Relaxed structures from a DFT study of Re on Si's site in SiGe (F-43m); an ordered alloy

They can include metastable forms, forms that only their symmetry keeps from distorting, and reference structures, such as a clean host or a free molecule. Many lattices were held, and may come from another functional. Learned potentials proposed many of the starting structures, and made any amorphous part.

A supercell with the defect (108 Ge, 1 Re and 107 Si atoms, charge -1), relaxed in r2SCAN:
216
Lattice="-0.0001 0 -16.6403 16.6402 0 0.0001 0 -16.6402 0" pbc="T T T"
Ge 5.554 -16.637 -16.633
Ge 13.862 -13.871 -16.634
Ge 0.005 -11.088 -16.634
Ge 2.77 -2.78 -16.634
Si 1.386 -15.253 -15.261
Si 4.157 -12.483 -15.256
Si 9.706 -12.48 -15.254
Si 15.254 -12.48 -15.255
Si 6.931 -9.708 -15.255
Si 12.481 -9.707 -15.254
Si 4.159 -6.933 -15.254
Si 9.706 -6.933 -15.254
Si 15.254 -6.933 -15.254
Si 6.932 -4.159 -15.255
Si 12.482 -4.158 -15.256
Si 4.16 -1.386 -15.256
Si 9.706 -1.386 -15.254
Si 15.256 -1.384 -15.256
Si 6.938 -15.254 -15.249
Si 12.475 -15.253 -15.25
Si 1.387 -9.702 -15.249
Si 1.387 -4.165 -15.249
Ge 0.002 -13.869 -13.869
Ge 5.547 -13.867 -13.867
Ge 11.091 -13.867 -13.864
Ge 2.775 -11.094 -13.867
Ge 8.32 -11.094 -13.867
Ge 13.868 -11.095 -13.867
Ge 0 -8.318 -13.864
Ge 5.547 -8.321 -13.867
Ge 11.094 -8.321 -13.867
Ge 2.774 -5.55 -13.864
Ge 8.32 -5.547 -13.867
Ge 13.867 -5.546 -13.867
Ge 0 -2.774 -13.867
Ge 5.546 -2.772 -13.867
Ge 11.094 -2.773 -13.867
Ge 2.772 0.001 -13.87
Ge 8.323 0 -13.864
Ge 13.867 -0.001 -13.867
Si 4.159 -15.254 -12.481
Si 9.706 -15.254 -12.481
Si 15.254 -15.254 -12.48
Si 1.387 -12.481 -12.481
Si 6.933 -12.48 -12.481
Si 12.48 -12.48 -12.48
Si 4.159 -9.707 -12.48
Si 9.707 -9.707 -12.48
Si 15.254 -9.707 -12.48
Si 1.387 -6.933 -12.481
Si 6.933 -6.933 -12.48
Si 12.481 -6.933 -12.48
Si 4.159 -4.159 -12.481
Si 9.706 -4.159 -12.48
Si 15.254 -4.159 -12.481
Si 1.387 -1.386 -12.481
Si 6.933 -1.386 -12.481
Si 12.48 -1.386 -12.48
Ge 2.773 -13.869 -11.091
Ge 8.323 -13.867 -11.096
Ge 13.867 -13.867 -11.093
Ge 0 -11.094 -11.093
Ge 5.546 -11.095 -11.092
Ge 11.095 -11.094 -11.092
Ge 2.773 -8.317 -11.097
Ge 8.32 -8.321 -11.092
Ge 13.868 -8.321 -11.092
Ge 0 -5.55 -11.096
Ge 5.547 -5.546 -11.093
Ge 11.094 -5.547 -11.093
Ge 2.775 -2.774 -11.093
Ge 8.32 -2.773 -11.093
Ge 13.869 -2.773 -11.092
Ge 0.002 0 -11.091
Ge 5.547 -0.002 -11.093
Ge 11.09 0 -11.097
Si 1.386 -15.254 -9.702
Si 6.937 -15.254 -9.712
Si 12.474 -15.254 -9.713
Si 4.159 -12.48 -9.705
Si 9.706 -12.48 -9.707
Si 15.256 -12.483 -9.705
Si 1.387 -9.7 -9.713
Si 6.933 -9.707 -9.706
Si 12.482 -9.708 -9.705
Si 4.16 -6.933 -9.707
Si 9.707 -6.933 -9.706
Si 15.254 -6.933 -9.707
Si 1.386 -4.164 -9.712
Si 6.931 -4.158 -9.706
Si 12.481 -4.159 -9.706
Si 4.157 -1.384 -9.705
Si 9.706 -1.386 -9.707
Si 15.254 -1.386 -9.705
Ge 13.86 -16.636 -8.327
Ge 0 -13.866 -8.316
Ge 5.553 -13.872 -8.325
Ge 11.094 -13.867 -8.32
Ge 2.769 -11.086 -8.327
Ge 8.32 -11.095 -8.318
Ge 13.869 -11.096 -8.318
Ge 0 -8.321 -8.32
Ge 5.546 -8.322 -8.318
Ge 11.095 -8.322 -8.319
Ge 2.775 -5.547 -8.319
Ge 8.32 -5.547 -8.32
Ge 13.868 -5.547 -8.319
Ge 0.005 -2.78 -8.325
Ge 5.545 -2.772 -8.317
Ge 11.095 -2.773 -8.319
Ge 2.774 -0.001 -8.316
Ge 8.32 -0.002 -8.319
Si 9.706 -15.253 -6.933
Si 15.246 -15.259 -6.941
Si 4.163 -15.25 -6.938
Si 1.392 -12.473 -6.941
Si 6.932 -12.48 -6.933
Si 12.482 -12.483 -6.931
Si 4.159 -9.709 -6.933
Si 9.707 -9.707 -6.933
Si 15.256 -9.709 -6.931
Si 1.386 -6.933 -6.933
Si 6.933 -6.933 -6.933
Si 12.48 -6.933 -6.933
Si 4.157 -4.158 -6.93
Si 9.706 -4.159 -6.933
Si 15.253 -4.159 -6.933
Si 1.382 -1.39 -6.938
Si 6.931 -1.384 -6.93
Si 12.482 -1.386 -6.933
Ge 0.003 -16.633 -5.543
Ge 2.766 -13.87 -5.543
Ge 8.318 -13.869 -5.545
Ge 13.871 -13.866 -5.547
Ge -0.001 -11.098 -5.547
Ge 5.553 -11.088 -5.542
Ge 11.094 -11.094 -5.547
Ge 2.773 -8.323 -5.545
Ge 8.324 -8.318 -5.547
Ge 13.867 -8.321 -5.547
Ge 11.091 -5.55 -5.547
Ge 0.002 -5.545 -5.545
Ge 5.547 -5.547 -5.546
Ge 2.775 -2.769 -5.547
Ge 8.32 -2.774 -5.546
Ge 13.861 -2.78 -5.542
Ge 5.542 -0.002 -5.546
Ge 11.096 0.001 -5.545
Re 1.387 -15.254 -4.16
Si 6.926 -15.253 -4.161
Si 12.485 -15.253 -4.161
Si 4.163 -12.476 -4.164
Si 9.706 -12.48 -4.16
Si 15.246 -12.473 -4.154
Si 1.386 -9.712 -4.16
Si 6.938 -9.702 -4.16
Si 12.474 -9.7 -4.16
Si 4.159 -6.933 -4.16
Si 9.706 -6.933 -4.16
Si 15.254 -6.933 -4.16
Si 1.386 -4.153 -4.161
Si 6.939 -4.165 -4.159
Si 12.475 -4.164 -4.16
Si 4.166 -1.393 -4.153
Si 9.706 -1.386 -4.16
Si 15.248 -1.39 -4.164
Ge 2.769 -16.637 -2.777
Ge 0.003 -13.87 -2.781
Ge 5.542 -13.867 -2.771
Ge 11.096 -13.868 -2.774
Ge 2.774 -11.097 -2.772
Ge 8.32 -11.094 -2.772
Ge 13.86 -11.086 -2.777
Ge 0.002 -8.323 -2.774
Ge 5.547 -8.321 -2.772
Ge 11.09 -8.317 -2.773
Ge 2.772 -5.544 -2.775
Ge 8.323 -5.55 -2.773
Ge 13.867 -5.547 -2.772
Ge 0 -2.769 -2.771
Ge 5.554 -2.78 -2.777
Ge 11.094 -2.773 -2.772
Ge 8.318 0.002 -2.775
Ge 13.871 -0.001 -2.772
Si 4.166 -15.26 -1.381
Si 9.706 -15.253 -1.388
Si 15.249 -15.249 -1.384
Si 1.382 -12.476 -1.384
Si 6.931 -12.483 -1.39
Si 12.482 -12.48 -1.387
Si 4.157 -9.709 -1.389
Si 9.707 -9.707 -1.387
Si 15.254 -9.709 -1.387
Si 1.386 -6.933 -1.387
Si 6.933 -6.933 -1.387
Si 12.48 -6.933 -1.387
Si 4.16 -4.158 -1.387
Si 9.706 -4.16 -1.387
Si 15.256 -4.158 -1.39
Si 1.393 -1.393 -1.381
Si 6.932 -1.386 -1.387
Si 12.482 -1.384 -1.39
Ge 2.775 -13.867 -0.004
Ge 8.32 -13.867 0
Ge 5.545 -11.096 -0.002
Ge 11.095 -11.095 0
Ge 2.775 -8.32 0
Ge 8.32 -8.321 0
Ge 13.868 -8.322 0
Ge 0 -5.546 0
Ge 5.546 -5.546 -0.001
Ge 11.094 -5.546 0
Ge 8.32 -2.773 -0.001
Ge 13.87 -2.771 -0.002
Ge 0 -0.002 -0.005
Ge 11.094 -0.001 0
